Relaxed surfaces of SiC (P63mc)

Miller indices refer to the conventional cell with roughly a = 3.1 Å, c = 10.1 Å. A slab's termination, or an adsorbate's site, needn't be the most stable one. Unless it was free, the lattice is the bulk crystal's, which may come from another functional.

A (10-16) slab (64 C and 64 Si atoms), relaxed in r2SCAN with the first 48 atoms held:
128
Lattice="6.1536 0 0 0 18.8956 0 0 0 25.0823" pbc="T T F"
Si 0 3.705 10.465
Si 3.077 3.705 10.465
C 1.538 6.969 10.647
C 4.615 6.969 10.647
Si 0 8.053 10.701
Si 3.077 8.053 10.701
Si 1.538 17.5 10.701
Si 4.615 17.5 10.701
C 0 1.866 10.878
C 3.077 1.866 10.878
C 1.538 11.313 10.878
C 4.615 11.313 10.878
Si 0 12.401 10.938
Si 3.077 12.401 10.938
C 1.538 15.665 11.121
C 4.615 15.665 11.121
Si 1.538 1.45 11.885
Si 4.615 1.45 11.885
C 0 4.714 12.068
C 3.077 4.714 12.068
Si 1.538 5.798 12.122
Si 4.615 5.798 12.122
Si 0 15.246 12.122
Si 3.077 15.246 12.122
C 0 9.059 12.299
C 3.077 9.059 12.299
C 1.538 18.507 12.299
C 4.615 18.507 12.299
Si 1.538 10.147 12.359
Si 4.615 10.147 12.359
C 0 13.411 12.541
C 3.077 13.411 12.541
Si 0 18.091 13.306
Si 3.077 18.091 13.306
C 1.538 2.46 13.488
C 4.615 2.46 13.488
Si 0 3.544 13.542
Si 3.077 3.544 13.542
Si 1.538 12.991 13.542
Si 4.615 12.991 13.542
C 1.538 6.804 13.719
C 4.615 6.804 13.719
C 0 16.252 13.719
C 3.077 16.252 13.719
Si 0 7.892 13.779
Si 3.077 7.892 13.779
C 1.538 11.156 13.961
C 4.615 11.156 13.961
C 0 4.453 7.426
Si 0 8.106 7.504
Si 3.077 8.102 7.653
C 1.536 11.509 7.831
C 4.618 11.509 7.831
Si 1.391 3.24 7.971
Si 4.762 3.24 7.971
C 0 5.797 7.979
C 3.077 6.39 8.135
Si 0 12.34 8.093
Si 3.077 12.333 8.099
C 1.541 15.88 8.063
C 4.613 15.88 8.063
C 1.527 1.475 8.267
C 4.626 1.475 8.267
Si 0 16.715 8.347
Si 3.077 16.729 8.346
Si 1.593 5.933 9.038
Si 4.561 5.933 9.038
Si 0 0.933 9.136
Si 3.077 0.989 9.166
C 0 9.142 9.162
C 3.077 9.216 9.213
Si 1.53 10.272 9.2
Si 4.623 10.272 9.2
C 0 13.606 9.437
C 3.077 13.604 9.437
Si 1.54 14.673 9.457
Si 4.614 14.673 9.457
C 1.584 4.168 9.558
C 4.57 4.168 9.558
C 0 17.984 9.679
C 3.077 18.007 9.672
Si 1.548 15.849 14.714
Si 4.606 15.849 14.714
C 0 0.208 14.91
C 3.077 0.218 14.913
Si 1.534 1.293 14.953
Si 4.619 1.293 14.953
Si 0 10.711 14.953
Si 3.077 10.69 14.977
C 3.077 4.527 15.143
C 0 4.587 15.134
Si 1.579 5.624 15.139
Si 4.574 5.624 15.139
C 1.556 13.997 15.153
C 4.598 13.997 15.153
C 0 8.853 15.314
C 3.077 8.868 15.502
Si 3.077 13.572 16.231
Si 0 13.666 16.17
C 1.543 16.904 16.325
C 4.611 16.904 16.325
Si 1.451 8.452 16.442
Si 4.703 8.452 16.442
Si 0 17.95 16.437
Si 3.077 17.958 16.433
C 0 11.888 16.539
C 1.533 2.357 16.614
C 4.621 2.357 16.614
Si 0 3.399 16.619
C 3.077 11.668 16.653
Si 3.077 3.427 16.772
C 1.533 6.597 16.836
C 4.621 6.597 16.836
Si 0 5.659 17.36
Si 1.44 11.145 17.358
Si 4.714 11.145 17.358
Si 1.542 15.498 17.501
Si 4.611 15.498 17.501
Si 3.077 5.882 17.593
C 0 14.685 17.699
C 3.077 14.661 17.706
Si 1.537 0.939 17.794
Si 4.617 0.939 17.794
C 0.741 9.548 17.785
C 5.412 9.548 17.785
C 0 0.085 17.98
C 3.077 0.095 17.968
C 3.077 4.329 18.312

A (10-16) slab (64 C and 64 Si atoms), relaxed in r2SCAN with the first 48 atoms held:
128
Lattice="6.1536 0 0 0 18.8956 0 0 0 25.0823" pbc="T T F"
Si 0 3.705 10.465
Si 3.077 3.705 10.465
C 1.538 6.969 10.647
C 4.615 6.969 10.647
Si 0 8.053 10.701
Si 3.077 8.053 10.701
Si 1.538 17.5 10.701
Si 4.615 17.5 10.701
C 0 1.866 10.878
C 3.077 1.866 10.878
C 1.538 11.313 10.878
C 4.615 11.313 10.878
Si 0 12.401 10.938
Si 3.077 12.401 10.938
C 1.538 15.665 11.121
C 4.615 15.665 11.121
Si 1.538 1.45 11.885
Si 4.615 1.45 11.885
C 0 4.714 12.068
C 3.077 4.714 12.068
Si 1.538 5.798 12.122
Si 4.615 5.798 12.122
Si 0 15.246 12.122
Si 3.077 15.246 12.122
C 0 9.059 12.299
C 3.077 9.059 12.299
C 1.538 18.507 12.299
C 4.615 18.507 12.299
Si 1.538 10.147 12.359
Si 4.615 10.147 12.359
C 0 13.411 12.541
C 3.077 13.411 12.541
Si 0 18.091 13.306
Si 3.077 18.091 13.306
C 1.538 2.46 13.488
C 4.615 2.46 13.488
Si 0 3.544 13.542
Si 3.077 3.544 13.542
Si 1.538 12.991 13.542
Si 4.615 12.991 13.542
C 1.538 6.804 13.719
C 4.615 6.804 13.719
C 0 16.252 13.719
C 3.077 16.252 13.719
Si 0 7.892 13.779
Si 3.077 7.892 13.779
C 1.538 11.156 13.961
C 4.615 11.156 13.961
C 0 4.476 7.396
Si 0 8.012 7.509
Si 3.077 8.088 7.642
C 1.536 11.509 7.834
C 4.618 11.509 7.834
Si 1.346 3.255 7.977
Si 4.807 3.255 7.977
C 0 5.848 7.985
C 3.077 6.378 8.135
Si 0 12.339 8.094
Si 3.077 12.331 8.101
C 1.541 15.882 8.064
C 4.613 15.882 8.064
C 1.523 1.485 8.261
C 4.63 1.485 8.261
Si 0 16.717 8.347
Si 3.077 16.729 8.346
Si 1.591 5.936 9.045
Si 4.563 5.936 9.045
Si 0 0.938 9.142
Si 3.077 0.997 9.159
C 0 9.123 9.153
C 3.077 9.209 9.207
Si 1.529 10.26 9.191
Si 4.625 10.26 9.191
C 0 13.607 9.438
C 3.077 13.605 9.437
Si 1.539 14.673 9.457
Si 4.614 14.673 9.457
C 1.583 4.17 9.559
C 4.571 4.17 9.559
C 0 17.987 9.679
C 3.077 18.013 9.668
Si 1.548 15.849 14.714
Si 4.606 15.849 14.714
C 0 0.208 14.91
C 3.077 0.218 14.914
Si 1.535 1.293 14.953
Si 4.619 1.293 14.953
Si 0 10.711 14.95
Si 3.077 10.689 14.977
C 3.077 4.527 15.144
C 0 4.587 15.135
Si 1.58 5.624 15.139
Si 4.574 5.624 15.139
C 1.556 13.997 15.153
C 4.597 13.997 15.153
C 0 8.854 15.315
C 3.077 8.868 15.504
Si 3.077 13.573 16.231
Si 0 13.667 16.17
C 1.543 16.904 16.326
C 4.611 16.904 16.326
Si 1.451 8.449 16.441
Si 4.703 8.449 16.441
Si 0 17.95 16.437
Si 3.077 17.958 16.434
C 0 11.888 16.537
C 1.533 2.357 16.614
C 4.621 2.357 16.614
Si 0 3.397 16.618
C 3.077 11.668 16.656
Si 3.077 3.427 16.773
C 1.533 6.597 16.836
C 4.62 6.597 16.836
Si 0 5.659 17.358
Si 1.44 11.147 17.359
Si 4.714 11.147 17.359
Si 1.542 15.498 17.502
Si 4.611 15.498 17.502
Si 3.077 5.881 17.594
C 0 14.685 17.701
C 3.077 14.661 17.708
Si 1.537 0.939 17.795
Si 4.617 0.939 17.795
C 0.739 9.548 17.785
C 5.414 9.548 17.785
C 0 0.084 17.98
C 3.077 0.094 17.969
C 3.077 4.328 18.314
